Crystal record: LaHfNbO6 (P312)

This crystal was derived from LaHfSbO6 (P312; itself a constructed crystal) by replacing Sb by Nb.

How was it computed?
Structure relaxed by r2SCAN in the program VASP. Relaxed separately: the hybrid HSE06 (VASP), PBEsol (VASP) and the machine-learned potential MACE-MPA-0.

Computing times, on virtual CPUs of a shared Intel Xeon server
Method | k-points | One run
r2SCAN (VASP) | 5×5×5 | not given
PBEsol (VASP) | 5×5×5 | not given
SCAN (GPAW) | 5×5×5 | 25 min on 4 CPUs
mTASK (VASP) | 5×5×5 | not given
HSE12s (VASP) | 3×3×3 | not given
HSE06 (VASP) | 3×3×3 | not given
MACE-MPA-0 | n/a | under 1 s on 1 CPU
One run is the wall time to compute the 9-atom cell from scratch, at fixed geometry with those k-points, plus any analysis of its bands, orbitals and charges, which differs between methods. Semilocal runs correct the energies, forces and stresses of HSE12s (VASP) and HSE06 (VASP) for a coarse k-mesh, and a single run's time leaves them out.

A static permittivity above about 25 can be sensitive to the pseudopotential for Hf. Programs then differ by 10 to 40%, and two that agree can share an error. The HSE06 k-mesh is coarse, which can put its gap about 0.05 eV off. A review of the runs doubts the band gap and harmonic-mean electron mass from mTASK (VASP), as the run may have ended in a false, metastable or unconverged electronic or spin state.

Where are the atoms?
data_LaHfNbO6
_symmetry_space_group_name_H-M 'P312'
_symmetry_Int_Tables_number 149
_cell_length_a 5.382
_cell_length_b 5.382
_cell_length_c 5.11
_cell_angle_alpha 90
_cell_angle_beta 90
_cell_angle_gamma 120
loop_
_atom_site_label
_atom_site_fract_x
_atom_site_fract_y
_atom_site_fract_z
O1 0.3736 0.0104 0.2849
Nb1 0.6667 0.3333 0.5
La1 0 0 0
Hf1 0.3333 0.6667 0.5

La has 6 O at 2.46 Å; Hf has 6 O at 2.07 Å; Nb has 6 O at 1.99 Å.

What is known of its stability?
At 0 K, PBEsol finds no imaginary vibration at the zone centre.

What does the calculation predict?
Property | r2SCAN | HSE06 | PBEsol | MACE-MPA-0
Band gap (eV) | 4.20 | 5.40 | 3.72 | n/a
Formation energy (eV/atom) | −3.570 | −3.429 | −3.338 | −3.378
Volume per atom (Å³) | 14.24 | 14.18 | 14.03 | 14.64
Mean static permittivity | n/a | n/a | 28.0 | n/a
Bulk modulus (GPa) | 143 | n/a | 142 | 130
Harmonic-mean electron mass (m_e) | 1.741 | 1.498 | 1.589 | n/a

In r2SCAN the gap is indirect; the valence edge is mainly O p; the conduction edge is mainly Nb d.